Relaxed point defects in Ag2HgSiSeS3 (Cm)

Each is one defect in a periodic cell, named by the atoms that it adds and removes. Nearby atoms may have rearranged, and its site needn't be the most stable one. Unless it was free, the lattice is the bulk crystal's, which may come from another functional.

One Ag vacancy (Ag15Hg8S24Se8Si8), relaxed in r2SCAN:
63
Lattice="-8.0415 -7.8936 -0.0302 8.0415 -7.8936 0.0302 0.0816 23.6809 11.6631" pbc="T T T"
Ag -3.928 -10.048 0.019
Ag 0.106 -6.096 0.017
Ag -4.063 -5.746 0.066
Ag 4.25 -5.706 0.091
S -6.179 -5.57 1.415
S 2.042 -10.11 1.546
S -1.935 -9.629 1.517
S 6.255 -6.252 1.496
S -1.989 -6.202 1.478
S 2.101 -5.636 1.51
S 2.029 -2.215 1.517
S -1.978 -1.719 1.51
Hg 1.826 0.133 2.741
Si -2.069 -7.907 2.777
Hg 5.961 -4.078 2.817
Si -6.088 -3.951 2.78
Hg -2.115 -3.958 2.844
Si 1.982 -3.927 2.798
Si -2.054 0.005 2.791
Hg 1.903 -7.871 2.89
S 0.245 -3.971 4.04
S -3.786 0.007 4.049
S 4.209 -0.008 4.006
S 0.239 3.981 4.09
Se -4.294 3.979 4.249
Se -0.308 -0.066 4.304
Se 3.714 3.925 4.308
Se -0.328 7.937 4.292
Ag 4.119 1.708 5.836
Ag -3.87 1.812 5.811
Ag 0.12 2.13 5.785
Ag -3.897 6.17 5.814
Ag 0.157 -2.244 5.867
Ag 0.076 5.772 5.854
Ag 4.156 6.105 5.86
Ag 0.112 10.11 5.902
S 2.119 9.597 7.349
S -1.976 10.138 7.34
S 2.07 1.686 7.368
S -1.908 2.247 7.356
S -1.954 5.692 7.389
S 6.132 5.667 7.399
S -5.927 6.142 7.375
S 2.081 6.175 7.362
Si -2.027 3.96 8.633
Si -6.017 7.872 8.627
Si 1.993 7.893 8.64
Si -2.008 11.84 8.641
Hg 1.968 3.935 8.743
Hg 6.025 7.91 8.783
Hg 1.891 11.804 8.833
Hg -1.91 7.935 8.858
S -3.749 11.842 9.897
S 4.293 11.81 9.931
S 0.317 15.744 9.948
S 0.365 8.066 9.985
Se -4.272 15.787 10.099
Se 3.791 15.819 10.141
Se -0.271 19.754 10.132
Se -0.329 11.603 10.18
Ag 0.167 13.793 11.581
Ag 0.143 21.976 11.618
Ag 4.157 13.633 11.666

Al in place of one Si atom (Ag12AlHg6S18Se6Si5, charge +1), loosely relaxed in r2SCAN:
48
Lattice="8.0007 -3.9468 -5.8013 -8.0823 3.9468 -5.8618 8.0415 7.8936 0.0302" pbc="T T T"
S 2.06 2.173 -10.115
S 6.021 6.173 -10.115
Hg 1.417 0.003 -9.01
Si 1.877 3.908 -8.84
Hg 5.812 3.902 -8.845
Si 5.826 7.849 -8.808
Si 9.891 3.966 -8.746
S 0.133 3.908 -7.642
S 8.147 3.916 -7.555
S 4.071 7.783 -7.619
Se 3.631 3.915 -7.366
Se -4.465 3.952 -7.392
Se -0.346 8.046 -7.351
Se 11.665 3.964 -7.31
Se 7.53 7.796 -7.267
S 4.946 0.025 -7.1
Se 7.29 -0.035 -7.099
Ag 0.065 5.788 -6.029
Ag 3.993 9.621 -5.959
Ag 0.012 2.125 -5.933
Ag -3.955 6.072 -5.921
Ag 8.109 2.138 -5.783
Ag 4.017 6.049 -5.778
Ag 0.124 10.231 -5.762
Ag 8.116 -2.185 -5.689
Ag 3.965 -1.845 -5.74
Ag 4.002 1.899 -5.686
Ag 12.132 1.876 -5.729
Ag 8.066 5.615 -5.75
S -2.068 2.112 -4.522
S -1.946 5.786 -4.5
S 10.058 1.636 -4.301
S 1.905 1.739 -4.312
S 6.001 5.668 -4.283
S 1.918 6.244 -4.325
S 9.99 6.245 -4.271
S 2.073 9.614 -4.253
S 5.997 -2.282 -4.241
S 6.059 2.282 -4.221
Al -2.032 3.944 -3.325
Hg 2.365 3.993 -3.325
Si 1.859 0.025 -2.98
Hg 9.864 3.909 -2.981
Si 5.993 3.995 -2.961
Hg 5.826 7.945 -3.021
Hg 5.843 -0.007 -2.944
S 0.122 0.08 -1.769
S 4.282 4.017 -1.676

Al in place of one Si atom (Ag24AlHg12S36Se12Si11, charge -1), relaxed in r2SCAN:
96
Lattice="12.103 0 5.8769 -0.0816 -7.8936 -11.6631 -0.0816 7.8936 -11.6631" pbc="T T T"
Hg 1.76 -0.006 -20.247
S 4.003 -0.004 -19.131
Se 7.578 0.003 -18.908
Ag -0.029 -2.196 -17.501
Ag 3.982 1.831 -17.454
Ag -0.031 2.195 -17.487
Ag 3.98 -1.837 -17.446
S 5.965 -2.262 -15.973
S 1.903 -1.701 -15.955
S 1.906 1.698 -15.955
S 5.961 2.259 -15.969
Si 1.802 -0.002 -14.662
Hg 5.749 -0.006 -14.663
Hg 1.723 -3.955 -14.627
Si 9.854 0 -14.637
Hg 1.724 3.946 -14.625
S 4.102 -3.927 -13.446
S 0.068 -0.004 -13.428
S 8.107 -0.001 -13.418
S 4.102 3.919 -13.447
Se 3.562 0.003 -13.179
Se 7.585 3.946 -13.153
Se 7.584 -3.939 -13.15
Se 11.568 0.005 -13.107
Ag 0.015 1.777 -11.656
Ag 0.046 -6.15 -11.64
Ag 3.99 -5.668 -11.629
Ag 4.053 -2.186 -11.634
Ag 0.013 -1.778 -11.647
Ag 8.055 -1.758 -11.605
Ag 8.054 1.76 -11.613
Ag 4.046 2.185 -11.627
Ag 3.994 5.67 -11.644
Ag 0.036 6.151 -11.631
S 5.999 -6.14 -10.224
S 5.994 6.139 -10.222
S 1.962 -5.66 -10.09
S 1.974 -2.241 -10.146
S 10.023 -2.247 -10.1
S 5.998 -1.697 -10.107
S 5.997 1.693 -10.11
S 1.971 2.239 -10.143
S 10.019 2.246 -10.099
S 1.964 5.659 -10.094
Hg 5.757 -4.034 -8.907
Hg 5.759 4.024 -8.913
Si 1.863 -3.943 -8.841
Si 9.895 -3.948 -8.796
Hg 1.793 -0.007 -8.82
Si 5.884 -0.002 -8.82
Hg 9.804 -0.003 -8.783
Si 1.863 3.941 -8.842
Si 9.895 3.945 -8.796
S 0.126 -3.927 -7.604
S 8.149 -3.934 -7.601
S 4.145 -0.008 -7.595
S 0.125 3.918 -7.605
S 8.149 3.925 -7.602
Se 3.612 -3.905 -7.358
Se 3.613 3.908 -7.359
Se 11.642 -3.955 -7.29
Se 7.622 0.006 -7.312
Se 11.642 3.962 -7.29
Ag 8.119 -5.703 -5.805
Ag 0.06 -2.181 -5.806
Ag 8.106 -2.198 -5.798
Ag 4.093 -1.754 -5.791
Ag 4.101 1.746 -5.803
Ag 0.059 2.175 -5.801
Ag 8.101 2.203 -5.784
Ag 8.125 5.702 -5.817
S 10.071 -6.197 -4.267
S 6.052 -2.237 -4.28
S 2.029 -1.698 -4.301
S 10.056 -1.704 -4.269
S 2.033 1.696 -4.305
S 10.058 1.7 -4.27
S 6.047 2.235 -4.275
S 10.066 6.194 -4.263
Si 5.929 -3.949 -2.997
Si 1.916 0 -3.004
Si 9.955 -0.002 -2.977
Si 5.929 3.949 -2.996
Hg 9.872 -3.969 -2.928
Hg 5.861 -0.006 -2.898
Hg 9.869 3.956 -2.927
S 0.184 -0.004 -1.778
S 8.234 -0.005 -1.73
Se 3.642 0.006 -1.485
Se 11.7 0.001 -1.477
Ag 8.186 -1.763 0.072
Ag 8.19 1.759 0.061
S 10.127 -2.244 1.589
S 10.124 2.241 1.591
Al 5.944 -0.001 2.838
Hg 9.875 -0.007 2.987

Al in place of one Si atom (Ag24AlHg12S36Se12Si11, atomic moments summing to 0.8 μB), relaxed in r2SCAN:
96
Lattice="12.103 0 5.8769 -0.0816 -7.8936 -11.6631 -0.0816 7.8936 -11.6631" pbc="T T T"
Hg 1.717 0.022 -20.26
S 3.975 -0.013 -19.132
Se 7.598 0.005 -18.926
Ag -0.05 -2.191 -17.487
Ag 3.984 -1.848 -17.467
Ag 3.988 1.838 -17.481
Ag -0.062 2.2 -17.475
S 5.959 -2.26 -15.973
S 1.898 -1.696 -15.965
S 1.903 1.696 -15.964
S 5.953 2.26 -15.969
Si 1.796 0.001 -14.665
Hg 5.728 -0.001 -14.664
Hg 1.728 -3.942 -14.636
Si 9.831 0.008 -14.634
Hg 1.723 3.934 -14.642
S 4.092 -3.931 -13.447
S 0.064 -0.003 -13.426
S 8.085 -0.003 -13.42
S 4.092 3.936 -13.44
Se 7.575 -3.949 -13.161
Se 3.55 0 -13.176
Se 7.578 3.961 -13.16
Se 11.542 0.01 -13.101
Ag 0.004 1.778 -11.652
Ag 0.046 -6.14 -11.621
Ag 3.99 -5.685 -11.641
Ag 4.05 -2.189 -11.64
Ag 0.008 -1.777 -11.649
Ag 8.049 -1.772 -11.625
Ag 8.043 1.778 -11.634
Ag 4.02 2.182 -11.636
Ag 3.961 5.685 -11.619
Ag 0.027 6.142 -11.623
S 5.971 -6.138 -10.21
S 5.968 6.137 -10.21
S 1.968 -5.659 -10.095
S 1.969 -2.252 -10.15
S 9.995 -2.248 -10.09
S 5.99 -1.683 -10.116
S 5.981 1.68 -10.123
S 1.958 2.248 -10.132
S 9.988 2.251 -10.085
S 1.944 5.668 -10.084
Hg 5.725 -3.992 -8.938
Hg 5.754 3.979 -8.947
Si 9.889 -3.953 -8.797
Si 1.851 -3.944 -8.838
Hg 1.768 -0.015 -8.834
Si 5.868 0 -8.81
Hg 9.807 0.002 -8.767
Si 1.843 3.945 -8.833
Si 9.883 3.953 -8.785
S 8.126 -3.962 -7.611
S 0.11 -3.944 -7.612
S 4.122 -0.005 -7.593
S 0.106 3.927 -7.596
S 8.124 3.949 -7.594
Se 3.602 -3.898 -7.35
Se 3.613 3.916 -7.361
Se 11.637 -3.958 -7.297
Se 7.61 -0.001 -7.306
Se 11.638 3.964 -7.292
Ag 8.108 -5.709 -5.823
Ag 0.012 -2.2 -5.811
Ag 8.107 -2.22 -5.816
Ag 4.073 -1.745 -5.784
Ag 4.08 1.752 -5.807
Ag 0.068 2.162 -5.801
Ag 8.102 2.198 -5.802
Ag 8.135 5.713 -5.817
S 10.053 -6.196 -4.273
S 6.044 -2.244 -4.293
S 1.997 -1.701 -4.306
S 10.044 -1.692 -4.279
S 2.02 1.696 -4.297
S 10.043 1.699 -4.275
S 6.036 2.242 -4.29
S 10.057 6.201 -4.259
Si 5.915 -3.945 -2.997
Si 1.907 -0.007 -3.003
Si 9.938 0 -2.975
Si 5.918 3.948 -3.002
Hg 9.858 -3.946 -2.94
Hg 5.876 -0.01 -2.938
Hg 9.857 3.942 -2.94
S 0.175 0 -1.768
S 8.218 -0.004 -1.726
Se 3.654 0 -1.509
Se 11.689 -0.002 -1.481
Ag 8.158 -1.767 0.082
Ag 8.156 1.76 0.077
S 10.098 -2.246 1.581
S 10.111 2.248 1.566
Al 5.927 0 2.848
Hg 9.904 -0.005 2.935

Ge in place of one Se atom (Ag12GeHg6S18Se5Si6, charge -2), loosely relaxed in r2SCAN:
48
Lattice="8.0007 -3.9468 -5.8013 -8.0823 3.9468 -5.8618 8.0415 7.8936 0.0302" pbc="T T T"
S 5.948 6.22 -10.178
S 1.996 2.286 -10.141
Si 1.896 4.005 -8.935
Hg 5.88 4.054 -8.779
Si 5.897 7.898 -8.774
Hg 1.389 0.047 -8.365
S 4.112 0.051 -7.676
S 0.179 4.058 -7.661
S 4.029 7.922 -7.667
S 8.251 3.82 -7.638
Se -4.417 3.92 -7.383
Se 3.628 3.988 -7.4
Se 11.725 3.956 -7.422
Se 7.602 -0.045 -7.279
Se -0.495 7.932 -7.298
Ge 7.321 7.867 -6.928
Ag 0.151 2.126 -6.035
Ag 8.167 5.715 -5.984
Ag 4.016 -1.728 -5.915
Ag 4.05 1.773 -5.855
Ag 12.098 1.834 -5.864
Ag 4.187 6.182 -5.865
Ag 8.023 2.138 -5.756
Ag 0.104 5.741 -5.795
Ag -3.941 6.062 -5.783
Ag 4.153 9.589 -5.779
Ag 8.111 -2.247 -5.715
Ag 0.107 10.144 -5.735
S 5.96 -2.273 -4.36
S 2.021 1.724 -4.297
S 10.067 1.791 -4.318
S 5.983 2.206 -4.253
S -1.917 2.328 -4.348
S 6.092 5.576 -4.297
S -1.954 5.689 -4.292
S 2.11 6.102 -4.341
S 10.052 6.182 -4.281
S 2.072 9.566 -4.313
Si 1.966 7.849 -3.11
Hg 5.935 7.915 -3.106
Si 1.93 -0.002 -3.04
Si 5.881 3.917 -2.973
Si -2.122 3.979 -3.006
Hg 5.894 -0.129 -2.933
Hg 1.799 3.933 -2.885
Hg 9.779 3.968 -2.836
S 0.2 -0.007 -1.791
S 4.161 3.895 -1.725

Ge in place of one Se atom (Ag12GeHg6S18Se5Si6), relaxed in r2SCAN:
48
Lattice="8.0007 -3.9468 -5.8013 -8.0823 3.9468 -5.8618 8.0415 7.8936 0.0302" pbc="T T T"
S 2.067 2.208 -10.198
S 5.939 6.187 -10.18
Si 1.857 3.872 -8.918
Hg 5.706 3.951 -8.86
Si 5.886 7.875 -8.836
Hg 1.799 7.82 -8.687
Hg 1.557 -0.01 -8.641
S 4.176 0.043 -7.673
S 0.085 3.714 -7.685
S 8.138 4.188 -7.659
S 4.122 7.865 -7.601
Se 3.557 3.949 -7.359
Se -4.428 3.959 -7.354
Se 7.666 -0.008 -7.293
Se 11.614 3.947 -7.34
Se -0.437 7.916 -7.336
Ge 7.599 7.888 -7.098
Ag 8.037 2.32 -5.991
Ag 0.043 5.593 -6.039
Ag 4.041 -1.711 -5.901
Ag 4.189 9.655 -5.863
Ag 4.141 1.748 -5.844
Ag 11.982 1.78 -5.767
Ag 0.143 2.173 -5.755
Ag -3.831 6.114 -5.814
Ag 4.009 6.122 -5.783
Ag 8.12 -2.219 -5.73
Ag 8.149 5.712 -5.707
Ag 0.078 10.12 -5.746
S 2.117 9.627 -4.377
S 5.994 -2.268 -4.341
S 2.103 1.715 -4.269
S 9.923 1.683 -4.279
S -1.958 2.25 -4.303
S 6.088 2.245 -4.301
S -1.871 5.662 -4.318
S 6.009 5.652 -4.291
S 1.92 6.205 -4.319
S 10.114 6.178 -4.225
Hg 5.755 -0.028 -3.053
Si 1.913 7.965 -3.093
Si 1.92 0.004 -3.002
Si 5.929 3.941 -3.006
Si -2.064 3.967 -3.016
Hg 1.865 4.008 -2.898
Hg 5.86 7.907 -2.9
S 0.176 -0.002 -1.774
S 4.211 3.931 -1.751

Ge in place of one Se atom (Ag12GeHg6S18Se5Si6, charge +2), loosely relaxed in r2SCAN:
48
Lattice="8.0007 -3.9468 -5.8013 -8.0823 3.9468 -5.8618 8.0415 7.8936 0.0302" pbc="T T T"
S 1.915 2.261 -10.16
S 5.866 6.171 -10.231
Hg 2.357 0.017 -9.131
Si 6.225 7.883 -9.033
Si 1.825 3.921 -8.794
Hg 5.754 3.963 -8.839
Si 9.854 4.008 -8.794
S 0.074 3.73 -7.576
S 8.091 4.201 -7.58
S 4.265 0.072 -7.476
Se -4.412 3.856 -7.356
Se 7.692 0.101 -7.299
Se 11.603 3.943 -7.334
Se 3.589 4.045 -7.34
Se -0.51 7.83 -7.29
S 5.127 7.879 -7.138
Ge 7.486 7.861 -7.006
Ag 8.048 -2.13 -5.886
Ag 4.053 -1.826 -5.882
Ag 7.988 2.384 -5.883
Ag -0.041 5.559 -5.91
Ag -0.078 10.054 -5.867
Ag 11.931 1.757 -5.829
Ag 4.079 1.939 -5.795
Ag -3.988 5.987 -5.82
Ag 3.948 9.627 -5.78
Ag 0.077 2.15 -5.668
Ag 3.845 6.194 -5.747
Ag 8.075 5.688 -5.599
S 6.026 -2.21 -4.376
S 2.071 1.657 -4.256
S 9.943 1.663 -4.267
S 6.041 2.234 -4.255
S -2.05 2.269 -4.264
S -2.007 5.67 -4.3
S 1.837 6.257 -4.288
S 1.901 9.639 -4.342
S 5.916 5.625 -4.248
S 10.138 6.116 -4.218
Hg 9.459 3.899 -3.184
Si 1.915 -0.041 -2.977
Hg 5.827 -0.009 -2.984
Si 5.852 3.92 -2.953
Si -2.041 3.984 -2.987
Hg 1.876 3.982 -2.921
Hg 5.865 7.891 -2.9
S 0.171 -0.02 -1.774
S 4.134 3.865 -1.706

Ge in place of one Se atom (Ag12GeHg6S18Se5Si6, charge +4), relaxed in r2SCAN:
48
Lattice="8.0007 -3.9468 -5.8013 -8.0823 3.9468 -5.8618 8.0415 7.8936 0.0302" pbc="T T T"
S 1.878 2.082 -10.168
S 5.858 6.134 -10.201
Si 5.182 7.915 -9.405
Hg 2.473 -0.003 -8.972
Si 1.801 3.786 -8.877
Si 9.817 4.112 -8.861
Hg 5.732 3.816 -8.63
Hg 1.4 7.224 -8.63
S 3.851 7.949 -7.815
S 0.03 3.796 -7.667
S 8.08 4.29 -7.618
S 4.437 -0.254 -7.384
Se -0.595 8.072 -7.359
Se 7.768 -0.048 -7.306
Se 3.494 3.849 -7.324
Se 11.532 3.77 -7.349
Se -4.49 3.901 -7.344
Ge 1.688 0.473 -6.079
Ag 8.063 2.339 -6.075
Ag -0.093 5.716 -6.062
Ag 3.861 6.147 -5.982
Ag 8.005 -2.344 -5.891
Ag 4.043 9.585 -5.868
Ag 12.053 1.411 -5.809
Ag 4.137 1.646 -5.794
Ag 12.431 5.523 -5.697
Ag -3.961 6.058 -5.73
Ag -0.023 10.34 -5.746
Ag 0.065 2.616 -5.541
Ag 8.08 5.388 -5.385
S 10.097 6.549 -4.584
S 1.838 6.431 -4.453
S 9.949 1.476 -4.393
S 6.133 2.282 -4.384
S 5.832 5.664 -4.405
S 1.982 9.732 -4.374
S -2.05 2.208 -4.336
S -1.959 5.62 -4.273
S 2.119 1.896 -4.213
S 6.197 -2.171 -4.098
Si 5.822 3.977 -3.092
Si 1.905 0.09 -2.979
Si -1.951 3.902 -3.013
Hg 5.698 7.865 -3.02
Hg 5.717 0.28 -2.896
Hg 1.889 4.57 -2.792
S 0.091 -0.044 -1.944
S 4.094 3.724 -1.869

Ge in place of one Se atom (Ag12GeHg6S18Se5Si6, charge -1, atomic moments summing to 0.6 μB), relaxed in r2SCAN:
48
Lattice="8.0007 -3.9468 -5.8013 -8.0823 3.9468 -5.8618 8.0415 7.8936 0.0302" pbc="T T T"
S 2.037 2.259 -10.181
S 5.939 6.198 -10.183
Si 1.87 3.942 -8.925
Hg 5.799 3.987 -8.814
Si 5.874 7.887 -8.823
Hg 1.46 0.005 -8.568
S 4.136 0.047 -7.699
S 0.136 3.881 -7.661
S 8.191 4.018 -7.632
S 4.067 7.886 -7.638
Se -4.415 3.938 -7.358
Se 11.654 3.948 -7.367
Se 3.593 3.964 -7.385
Se 7.626 -0.036 -7.291
Se -0.472 7.934 -7.329
Ge 7.457 7.887 -7.056
Ag 4.043 -1.703 -5.923
Ag 4.106 1.747 -5.867
Ag 0.159 2.121 -5.85
Ag 8.039 2.219 -5.885
Ag 0.096 5.689 -5.93
Ag 12.037 1.796 -5.808
Ag 8.16 5.761 -5.794
Ag -3.876 6.104 -5.807
Ag 4.086 6.142 -5.829
Ag 4.174 9.615 -5.826
Ag 8.118 -2.239 -5.718
Ag 0.091 10.134 -5.74
S 5.97 -2.265 -4.357
S 2.094 9.579 -4.356
S 2.089 1.718 -4.275
S 9.991 1.743 -4.295
S 6.038 2.226 -4.283
S -1.937 2.275 -4.327
S 6.038 5.625 -4.295
S -1.904 5.671 -4.315
S 2.012 6.144 -4.32
S 10.107 6.18 -4.246
Si 1.926 7.901 -3.094
Hg 5.838 -0.069 -2.98
Si 1.938 -0.001 -3.013
Si 5.9 3.931 -3.001
Si -2.094 3.969 -3.024
Hg 5.883 7.913 -2.972
Hg 1.82 3.96 -2.897
Hg 9.823 3.925 -2.839
S 0.193 -0.005 -1.785
S 4.181 3.918 -1.75

Ge in place of one Se atom (Ag12GeHg6S18Se5Si6, charge +1, atomic moments summing to 0.7 μB), relaxed in r2SCAN:
48
Lattice="8.0007 -3.9468 -5.8013 -8.0823 3.9468 -5.8618 8.0415 7.8936 0.0302" pbc="T T T"
S 2.027 2.187 -10.161
S 5.95 6.182 -10.129
Si 1.846 3.88 -8.895
Hg 5.688 3.9 -8.835
Si 5.796 7.878 -8.828
Hg 1.822 -0.009 -8.605
S 0.067 3.739 -7.675
S 4.255 0.014 -7.62
S 8.119 4.161 -7.648
S 4.074 7.886 -7.579
Se -4.465 3.961 -7.35
Se 7.693 0.003 -7.326
Se 3.546 3.949 -7.343
Se 11.608 3.947 -7.308
Se -0.435 7.905 -7.344
Ge 7.708 7.882 -7.28
Ag 8.047 2.31 -5.967
Ag 0.048 5.598 -6.012
Ag 8.105 -2.187 -5.773
Ag 4.094 -1.744 -5.839
Ag 12.018 1.75 -5.753
Ag 4.13 1.766 -5.83
Ag 0.123 2.133 -5.817
Ag 8.136 5.738 -5.764
Ag -3.887 6.131 -5.817
Ag 4.014 6.133 -5.776
Ag 4.141 9.67 -5.823
Ag 0.049 10.097 -5.777
S 6.036 -2.251 -4.274
S 2.07 1.701 -4.299
S 9.945 1.669 -4.284
S -1.955 2.217 -4.323
S 6.089 2.252 -4.311
S -1.901 5.651 -4.345
S 6.022 5.674 -4.306
S 1.924 6.227 -4.315
S 10.092 6.19 -4.26
S 2.069 9.652 -4.336
Si -2.029 3.95 -3.051
Si 1.906 7.96 -3.064
Si 1.894 0.004 -3.008
Hg 5.731 0.032 -3.008
Si 5.937 3.954 -3.022
Hg 9.843 3.9 -2.887
Hg 1.891 3.994 -2.928
Hg 5.838 7.895 -2.874
S 0.157 -0.005 -1.776
S 4.215 3.941 -1.77

Ge in place of one Se atom (Ag12GeHg6S18Se5Si6, charge +3, atomic moments summing to 0.6 μB), loosely relaxed in r2SCAN:
48
Lattice="8.0007 -3.9468 -5.8013 -8.0823 3.9468 -5.8618 8.0415 7.8936 0.0302" pbc="T T T"
S 5.851 6.124 -10.18
S 2.041 2.163 -10.091
Hg 2.78 -0.784 -8.956
Si 1.896 3.933 -8.903
Si 5.714 7.797 -8.907
Hg 5.711 3.897 -8.783
Ge -0.084 1.328 -8.706
Hg 1.787 7.87 -8.616
S 0.004 3.702 -7.812
S 8.09 4.107 -7.647
S 4.352 0.18 -7.457
S 4.149 7.82 -7.511
Se 11.56 3.949 -7.325
Se 3.544 3.993 -7.332
Se -0.444 7.827 -7.284
Se 7.73 0.008 -7.235
Se -4.596 3.816 -7.229
Ag -0.001 5.541 -5.97
Ag 8.226 2.302 -5.937
Ag -0.16 10.121 -5.884
Ag 3.967 -1.718 -5.84
Ag 11.938 1.711 -5.825
Ag -3.868 6.003 -5.828
Ag 8.058 -2.167 -5.659
Ag 4.069 1.984 -5.68
Ag 4.026 6.084 -5.696
Ag 4.222 9.552 -5.726
Ag 0.146 2.622 -5.58
Ag 8.202 5.304 -5.512
S 1.874 9.381 -4.52
S 2.025 1.644 -4.265
S 6.162 2.312 -4.337
S -1.919 5.638 -4.294
S 6.052 5.667 -4.267
S 1.921 6.064 -4.304
S 5.937 -2.177 -4.185
S 9.996 1.738 -4.228
S -1.946 2.22 -4.228
S 10.096 6.14 -4.184
Si 1.811 -0.039 -2.964
Si -1.94 3.959 -2.984
Si 5.946 3.977 -2.975
Si 1.827 7.767 -3.043
Hg 5.367 0.521 -2.907
Hg 1.906 3.868 -2.879
Hg 5.804 7.819 -2.847
S 0.081 0.058 -1.742
S 4.222 3.862 -1.733

Sb in place of one S atom (Ag12Hg6S17SbSe6Si6, charge -1), loosely relaxed in r2SCAN:
48
Lattice="8.0007 -3.9468 -5.8013 -8.0823 3.9468 -5.8618 8.0415 7.8936 0.0302" pbc="T T T"
Sb 2.05 2.274 -10.583
S 5.954 6.164 -10.052
Hg 1.602 0.189 -9.032
Si 1.826 4.045 -8.815
Si 5.838 7.867 -8.752
Hg 5.711 3.92 -8.687
S 4.129 0.02 -7.657
S 8.163 3.865 -7.573
S 0.092 4.007 -7.546
S 4.108 7.918 -7.518
Se -4.459 3.958 -7.401
Se 7.59 -0.094 -7.275
Se 11.656 3.903 -7.309
Se 7.581 7.806 -7.278
Se -0.438 7.955 -7.345
Se 3.541 4.025 -7.247
Ag 7.829 -2.411 -5.866
Ag 4.134 -1.756 -5.93
Ag 4.087 1.756 -5.859
Ag 0.072 2.112 -5.891
Ag -3.528 6.156 -5.916
Ag 8.129 2.088 -5.785
Ag 8.21 5.621 -5.817
Ag 0.197 5.816 -5.849
Ag 12.082 1.727 -5.734
Ag 4.113 6.187 -5.722
Ag 4.032 9.72 -5.746
Ag 0.033 10.152 -5.74
S 2.023 1.717 -4.323
S 6.042 2.233 -4.3
S -1.986 2.288 -4.349
S 6.126 5.643 -4.341
S 10.136 6.208 -4.334
S 1.987 9.535 -4.259
S 5.938 -2.283 -4.222
S 10.052 1.864 -4.186
S -1.794 5.685 -4.23
S 2.068 6.105 -4.23
Si 1.908 -0.003 -3.067
Si -2.109 3.961 -3.004
Si 5.955 3.961 -3.045
Si 1.896 7.839 -3.002
Hg 5.785 7.929 -3.035
Hg 5.865 -0.003 -2.901
Hg 9.865 4.08 -2.871
Hg 1.804 3.872 -2.841
S 8.168 7.764 -1.879
S 4.233 3.968 -1.809

Sb in place of one S atom (Ag12Hg6S17SbSe6Si6, charge +1), loosely relaxed in r2SCAN:
48
Lattice="8.0007 -3.9468 -5.8013 -8.0823 3.9468 -5.8618 8.0415 7.8936 0.0302" pbc="T T T"
Sb 1.842 2.153 -10.536
S 6.01 6.244 -10.141
Hg 1.756 0.052 -8.887
Si 1.83 4.097 -8.794
Si 5.981 7.87 -8.754
Hg 5.841 4.148 -8.642
S 4.119 -0.159 -7.56
S 4.176 7.921 -7.627
S 8.163 3.891 -7.549
S 0.133 4.072 -7.489
Se 7.619 0.09 -7.38
Se -4.459 3.753 -7.385
Se -0.409 7.913 -7.406
Se 3.591 3.982 -7.319
Se 11.618 3.979 -7.285
Se 7.671 7.756 -7.233
Ag 7.628 -2.242 -6.134
Ag -3.75 5.918 -6.078
Ag 4.03 1.724 -5.929
Ag 0.108 2.109 -5.929
Ag 12.1 1.819 -5.78
Ag 4.027 6.191 -5.802
Ag 0.088 10.04 -5.807
Ag 4.439 -1.747 -5.667
Ag 8.068 2.18 -5.695
Ag 8.168 5.583 -5.689
Ag -0.16 5.872 -5.667
Ag 4.12 9.438 -5.652
S 10.196 6.216 -4.385
S 2.043 1.722 -4.316
S -1.938 2.269 -4.343
S 5.951 2.276 -4.319
S 6.028 5.669 -4.332
S 1.957 6.152 -4.308
S 2.008 9.537 -4.283
S 10.066 1.833 -4.241
S -2.205 5.728 -4.196
S 6.277 -2.156 -4.093
Si 1.932 -0.01 -3.091
Si -2.18 3.92 -3.017
Hg 1.867 3.925 -2.961
Si 5.919 3.985 -3.026
Hg 9.879 4.081 -2.958
Si 1.886 7.852 -3.005
Hg 5.753 7.91 -2.989
Hg 5.883 0.23 -2.76
S 8.21 7.746 -1.868
S 4.209 3.969 -1.747

Sb in place of one S atom (Ag12Hg6S17SbSe6Si6, charge +3), loosely relaxed in r2SCAN:
48
Lattice="8.0007 -3.9468 -5.8013 -8.0823 3.9468 -5.8618 8.0415 7.8936 0.0302" pbc="T T T"
S 2.013 2.46 -10.334
S 6.076 6.157 -10.126
Hg 5.934 3.792 -8.966
Si 1.934 4.114 -8.934
Hg 1.028 0.89 -8.842
Si 5.782 7.787 -8.77
Sb 3.442 -1.028 -7.946
S 8.274 3.895 -7.686
S 0.246 4.072 -7.637
S 4.024 7.725 -7.61
Se 3.734 3.754 -7.537
Se 11.952 4.19 -7.463
Se 7.298 0.043 -7.304
Se -4.403 3.895 -7.333
Se 7.494 7.664 -7.226
Se -0.534 8.128 -7.162
Ag 0.312 2.096 -6.15
Ag -3.887 6.178 -6.073
Ag 4.312 9.532 -5.969
Ag 8.002 -2.102 -5.881
Ag 4.035 5.813 -5.922
Ag 12.227 1.791 -5.751
Ag 8.133 2.259 -5.779
Ag 8.067 5.404 -5.752
Ag 0.069 5.873 -5.844
Ag 0.331 10.466 -5.389
Ag 3.987 2.442 -5.306
Ag 12.011 5.59 -5.165
S -1.741 2.108 -4.593
S -2.078 5.48 -4.459
S 10.132 1.901 -4.292
S 5.995 5.607 -4.341
S 2.082 6.177 -4.315
S 1.917 1.746 -4.21
S 6.139 2.296 -4.166
S 9.889 6.207 -4.21
S 2.391 9.694 -4.182
S 6.13 -2.272 -4.117
Si -2.172 3.704 -3.262
Hg 6.31 7.833 -3.245
Si 1.944 0.017 -2.954
Si 2.033 7.844 -3.043
Si 5.909 4.016 -2.898
Hg 5.898 0.082 -2.82
Hg 1.572 3.966 -2.849
Hg 9.669 3.974 -2.751
S 4.068 4.125 -1.801
S 0.248 -0.038 -1.663
